Relaxed surfaces of CuZnS2 (R3m)

Miller indices refer to the conventional cell with roughly a = 3.8 Å, c = 52.6 Å. A slab's termination, or an adsorbate's site, needn't be the most stable one. Unless it was free, the lattice is the bulk crystal's, which may come from another functional.

A (0001) slab (3 Cu, 6 S and 3 Zn atoms), relaxed in r2SCAN with the first 4 atoms held:
12
Lattice="3.7829 0 0 -1.8915 3.2761 0 0 0 29.6269" pbc="T T F"
S 0 2.184 12.843
Zn 0 0 13.615
S 0 0 15.979
Zn 1.891 1.092 16.739
Cu 0 0 7.473
S 1.891 1.092 7.682
S 1.891 1.092 9.861
Cu 0 2.184 10.596
S 1.891 1.092 19.083
Zn 0 2.184 19.902
S 0 2.184 22.271
Cu 1.891 1.092 22.432

A (11-20) slab (18 Cu, 36 S and 18 Zn atoms), relaxed in r2SCAN:
72
Lattice="6.5522 0 0 2.1841 17.5881 0 0 0 23.5973" pbc="T T F"
S 8.469 17.522 6.612
S 2.255 8.145 6.916
S 6.623 11.28 6.885
S 4.447 14.393 6.868
S 4.279 3.018 7.163
S 4.394 5.064 7.232
Zn 2.518 15.407 7.418
Cu 6.259 2.062 7.526
Zn 6.862 9.105 7.48
Zn 4.659 12.208 7.451
Cu 2.462 6.082 7.616
Cu 1.54 0.244 7.741
Cu 7.713 17.558 8.748
Zn 3.276 8.85 8.848
Zn 7.646 11.998 8.821
Zn 5.439 15.106 8.82
S 7.661 14.368 8.925
Cu 3.229 2.265 8.999
S 1.066 2.992 9.004
S 1.072 5.108 9.023
Cu 5.466 5.828 9.048
S 5.481 8.1 8.979
S 3.282 11.223 8.96
S 5.445 17.502 9.003
S 2.217 8.116 10.826
S 6.582 11.255 10.799
S 4.38 14.341 10.799
S 8.62 17.493 10.787
Cu 2.097 0.149 10.887
Cu 6.519 2.255 10.876
S 4.345 2.984 10.869
S 4.348 5.083 10.882
Cu 2.181 5.843 10.872
Zn 6.577 8.892 10.888
Zn 4.373 11.977 10.883
Zn 2.174 15.079 10.889
Cu 5.373 0.149 12.71
Cu 3.243 2.255 12.721
S 1.069 2.984 12.729
S 1.072 5.083 12.715
Cu 5.457 5.843 12.725
Zn 3.301 8.892 12.71
Zn 7.649 11.977 12.714
Zn 5.451 15.079 12.709
S 5.493 8.116 12.771
S 3.306 11.255 12.798
S 7.656 14.341 12.798
S 5.344 17.493 12.811
Cu 2.19 5.828 14.55
Cu 6.505 2.265 14.598
S 4.342 2.992 14.593
S 4.349 5.108 14.574
S 2.205 8.1 14.618
S 6.558 11.223 14.637
S 8.721 17.502 14.594
Zn 6.552 8.85 14.75
S 4.384 14.368 14.672
Zn 4.37 11.998 14.777
Zn 2.163 15.106 14.777
Cu 4.437 17.558 14.849
Cu 4.816 0.244 15.856
Cu 5.738 6.082 15.981
Cu 2.983 2.062 16.071
Zn 3.586 9.105 16.117
Zn 7.936 12.208 16.146
Zn 5.794 15.407 16.18
S 1.003 3.018 16.434
S 1.118 5.064 16.365
S 5.532 8.145 16.681
S 3.347 11.28 16.712
S 7.723 14.393 16.729
S 5.193 17.522 16.985
